Relaxed surfaces of LuCrCoSi2 (P4/nmm)

Miller indices refer to the conventional cell with roughly a = 3.8 Å, c = 10.1 Å. A slab's termination, or an adsorbate's site, needn't be the most stable one. Unless it was free, the lattice is the bulk crystal's, which may come from another functional.

A (001) slab (4 Co, 4 Cr, 4 Lu and 8 Si atoms), relaxed in r2SCAN with the first 10 atoms held:
20
Lattice="3.8367 0 0 0 3.8367 0 0 0 34.4021" pbc="T T F"
Si 2.878 2.878 12.354
Cr 2.878 0.959 13.887
Cr 0.959 2.878 13.887
Si 0.959 0.959 15.419
Lu 2.878 2.878 16.597
Si 0.959 0.959 17.805
Co 2.878 0.959 18.979
Co 0.959 2.878 18.979
Si 2.878 2.878 20.153
Lu 0.959 0.959 21.362
Si 0.959 0.959 7.749
Co 2.878 0.959 8.836
Co 0.959 2.878 8.836
Si 2.878 2.878 9.959
Lu 0.959 0.959 11.197
Si 2.878 2.878 22.539
Cr 2.878 0.959 24.078
Cr 0.959 2.878 24.078
Si 0.959 0.959 25.719
Lu 2.878 2.878 26.427

A (103) slab (20 Co, 20 Cr, 20 Lu and 40 Si atoms), relaxed in r2SCAN:
100
Lattice="3.8367 0 0 0 30.7391 0 0 0 26.6815" pbc="T T F"
Si 0.959 2.055 7.637
Cr 0.959 4.584 7.626
Si 0.959 17.424 7.638
Cr 0.959 19.953 7.626
Co 2.878 12.245 7.833
Co 2.878 27.615 7.833
Si 2.878 10.053 8.091
Si 2.878 25.422 8.091
Lu 2.878 0.048 8.236
Lu 2.878 15.418 8.237
Si 0.959 13.147 8.454
Si 0.959 28.516 8.454
Si 2.878 5.742 8.636
Lu 0.959 7.93 8.57
Si 2.878 21.112 8.636
Lu 0.959 23.299 8.57
Cr 2.878 3.184 8.789
Cr 2.878 18.553 8.789
Co 0.959 10.854 8.913
Co 0.959 26.224 8.913
Cr 0.959 1.761 10.139
Cr 0.959 17.131 10.14
Co 2.878 9.394 10.225
Co 2.878 24.763 10.225
Si 0.959 14.666 10.299
Si 0.959 30.036 10.298
Si 2.878 7.161 10.582
Si 2.878 22.53 10.582
Lu 2.878 12.43 10.678
Lu 2.878 27.799 10.678
Lu 0.959 4.971 10.9
Lu 0.959 20.341 10.9
Si 0.959 10.171 11.065
Si 0.959 25.54 11.064
Si 2.878 2.773 11.257
Si 2.878 18.143 11.257
Cr 2.878 0.321 11.424
Cr 2.878 15.691 11.424
Co 0.959 7.954 11.461
Co 0.959 23.323 11.46
Co 2.878 6.538 12.723
Cr 0.959 14.21 12.711
Co 2.878 21.908 12.723
Cr 0.959 29.58 12.71
Si 0.959 11.755 12.84
Si 0.959 27.124 12.84
Si 2.878 4.327 13.063
Si 2.878 19.696 13.064
Lu 2.878 9.536 13.259
Lu 2.878 24.906 13.259
Lu 0.959 2.093 13.423
Lu 0.959 17.462 13.423
Si 0.959 7.302 13.618
Si 0.959 22.672 13.618
Si 2.878 15.244 13.842
Si 2.878 30.613 13.841
Co 0.959 5.091 13.958
Cr 2.878 12.788 13.971
Co 0.959 20.46 13.958
Cr 2.878 28.158 13.971
Co 2.878 3.675 15.221
Co 2.878 19.045 15.221
Cr 0.959 11.308 15.258
Cr 0.959 26.677 15.257
Si 0.959 8.856 15.425
Si 0.959 24.225 15.424
Si 2.878 1.458 15.617
Si 2.878 16.828 15.617
Lu 2.878 6.658 15.781
Lu 2.878 22.027 15.781
Lu 0.959 14.569 16.003
Lu 0.959 29.939 16.003
Si 0.959 4.468 16.1
Si 0.959 19.838 16.1
Si 2.878 12.332 16.383
Si 2.878 27.702 16.383
Co 0.959 2.235 16.456
Cr 2.878 9.868 16.542
Co 0.959 17.605 16.456
Cr 2.878 25.238 16.542
Co 2.878 0.775 17.768
Co 2.878 16.144 17.768
Cr 0.959 8.445 17.893
Cr 0.959 23.815 17.893
Si 0.959 5.887 18.046
Si 0.959 21.256 18.046
Lu 2.878 3.7 18.111
Lu 2.878 19.069 18.111
Si 2.878 13.852 18.228
Si 2.878 29.222 18.228
Lu 0.959 11.581 18.445
Lu 0.959 26.951 18.445
Si 0.959 1.576 18.59
Si 0.959 16.946 18.591
Co 0.959 14.754 18.848
Co 0.959 30.123 18.848
Si 2.878 9.574 19.044
Si 2.878 24.944 19.044
Cr 2.878 7.045 19.056
Cr 2.878 22.415 19.056

A (102) slab (16 Co, 16 Cr, 16 Lu and 32 Si atoms, net moment 5.4 μB), relaxed in r2SCAN:
80
Lattice="3.8367 0 0 0 25.5046 0 0 0 29.0297" pbc="T T F"
Cr 0.959 6.412 7.659
Lu 0.959 9.912 8.032
Si 0.959 3.936 8.161
Si 2.878 7.772 8.359
Cr 2.878 5.27 9.059
Lu 2.878 2.091 9.165
Co 2.878 11.529 9.256
Co 2.878 24.43 9.397
Si 0.959 12.546 9.731
Si 0.959 25.423 9.839
Si 2.878 9.474 10.076
Si 2.878 22.345 10.09
Cr 0.959 16.921 10.6
Cr 0.959 4.137 10.671
Co 0.959 10.44 10.731
Co 0.959 23.285 10.749
Lu 0.959 7.421 10.785
Lu 0.959 20.353 10.942
Si 0.959 14.47 11.097
Si 0.959 1.761 11.347
Si 2.878 18.224 11.4
Si 2.878 5.349 11.569
Lu 2.878 12.381 12.067
Cr 2.878 15.762 12.061
Cr 2.878 2.982 12.224
Lu 2.878 25.161 12.189
Co 2.878 9.316 12.275
Co 2.878 22.106 12.304
Si 2.878 7.226 13.042
Si 0.959 10.257 12.96
Si 2.878 19.969 13.047
Si 0.959 23.026 12.998
Cr 0.959 14.551 13.601
Cr 0.959 1.77 13.802
Lu 0.959 5.1 13.829
Co 0.959 8.16 13.763
Lu 0.959 17.868 13.767
Co 0.959 20.911 13.758
Si 0.959 12.182 14.347
Si 0.959 24.914 14.466
Si 2.878 15.761 14.564
Si 2.878 2.988 14.683
Lu 2.878 10.07 15.201
Cr 2.878 13.4 15.227
Co 2.878 7.01 15.267
Co 2.878 19.764 15.271
Lu 2.878 22.807 15.263
Cr 2.878 0.619 15.429
Si 0.959 7.944 15.988
Si 2.878 17.648 16.031
Si 0.959 20.705 15.982
Si 2.878 4.913 16.07
Co 0.959 18.569 16.726
Co 0.959 5.854 16.754
Cr 0.959 12.188 16.805
Lu 0.959 15.514 16.84
Lu 0.959 2.789 16.963
Cr 0.959 24.913 16.969
Si 0.959 9.821 17.461
Si 0.959 22.45 17.63
Si 2.878 13.409 17.682
Si 2.878 0.7 17.933
Lu 2.878 20.322 18.088
Lu 2.878 7.749 18.245
Co 2.878 4.73 18.299
Co 2.878 17.39 18.281
Cr 2.878 11.033 18.358
Cr 2.878 23.754 18.43
Si 0.959 18.33 18.939
Si 0.959 5.696 18.954
Si 2.878 15.252 19.19
Si 2.878 2.624 19.299
Co 0.959 16.245 19.633
Co 0.959 3.641 19.773
Lu 0.959 13.08 19.865
Cr 0.959 9.9 19.971
Si 0.959 7.398 20.671
Si 2.878 11.234 20.869
Lu 2.878 5.258 20.998
Cr 2.878 8.758 21.371

A (104) slab (20 Co, 20 Cr, 20 Lu and 40 Si atoms, net moment 0.8 μB), relaxed in r2SCAN with the first 50 atoms held:
100
Lattice="3.8367 0 0 0 36.8383 0 0 0 28.1854" pbc="T T F"
Lu 2.878 8.129 11.943
Si 0.959 10.379 11.863
Lu 2.878 26.549 11.943
Si 0.959 28.798 11.863
Si 0.959 5.863 11.997
Si 0.959 24.282 11.997
Co 0.959 3.615 12.079
Cr 0.959 12.825 12.079
Co 0.959 22.034 12.079
Cr 0.959 31.244 12.079
Co 2.878 2.017 13.14
Cr 2.878 11.226 13.14
Co 2.878 20.436 13.14
Cr 2.878 29.646 13.14
Si 2.878 18.188 13.222
Si 2.878 36.608 13.222
Lu 0.959 15.922 13.276
Lu 0.959 34.341 13.276
Si 2.878 13.672 13.356
Si 2.878 32.091 13.356
Si 0.959 7.182 13.985
Si 0.959 25.602 13.985
Si 0.959 2.666 14.118
Lu 2.878 4.933 14.064
Si 0.959 21.085 14.118
Lu 2.878 23.352 14.064
Co 0.959 0.418 14.201
Cr 0.959 9.628 14.201
Co 0.959 18.838 14.201
Cr 0.959 28.047 14.201
Cr 2.878 8.03 15.261
Si 2.878 14.992 15.344
Co 2.878 17.239 15.261
Cr 2.878 26.449 15.261
Si 2.878 33.411 15.344
Co 2.878 35.658 15.261
Lu 0.959 12.725 15.398
Lu 0.959 31.144 15.398
Si 2.878 10.475 15.477
Si 2.878 28.895 15.477
Si 0.959 3.986 16.106
Si 0.959 22.405 16.106
Lu 2.878 1.736 16.186
Si 0.959 17.889 16.24
Lu 2.878 20.155 16.186
Si 0.959 36.308 16.24
Cr 0.959 6.431 16.322
Co 0.959 15.641 16.322
Cr 0.959 24.85 16.322
Co 0.959 34.06 16.322
Si 0.959 35.351 7.674
Cr 0.959 0.984 7.761
Cr 2.878 36.194 8.812
Si 2.878 1.861 8.99
Si 2.878 6.16 9.018
Co 2.878 8.356 9.061
Lu 0.959 4.015 9.232
Si 0.959 13.479 9.652
Si 0.959 9.128 9.835
Si 0.959 32.104 9.844
Lu 2.878 11.414 9.932
Cr 0.959 34.516 9.916
Co 0.959 6.827 9.962
Cr 0.959 15.988 9.971
Cr 2.878 14.432 10.949
Cr 2.878 32.869 11.015
Lu 0.959 0.732 11.127
Si 2.878 2.957 11.113
Co 2.878 5.214 11.057
Si 2.878 17 11.115
Si 2.878 21.353 11.105
Co 2.878 23.556 11.185
Si 2.878 35.328 11.179
Lu 0.959 19.18 11.316
Cr 2.878 23.334 17.332
Cr 2.878 4.799 17.373
Co 2.878 14.069 17.389
Lu 0.959 27.874 17.412
Co 2.878 32.466 17.394
Lu 0.959 9.538 17.536
Si 2.878 11.805 17.452
Si 2.878 30.169 17.5
Si 2.878 7.264 17.593
Si 2.878 25.818 17.687
Lu 2.878 16.826 18.042
Lu 2.878 35.308 18.14
Si 0.959 0.654 18.341
Co 0.959 30.934 18.275
Co 0.959 12.49 18.406
Si 0.959 14.787 18.447
Si 0.959 33.135 18.356
Cr 0.959 3.222 18.512
Cr 2.878 1.675 19.479
Lu 0.959 6.247 19.528
Co 2.878 10.862 19.501
Si 2.878 8.538 19.619
Si 2.878 4.185 19.811
Lu 2.878 13.578 20.143
Co 0.959 9.339 20.369
Si 0.959 11.544 20.482
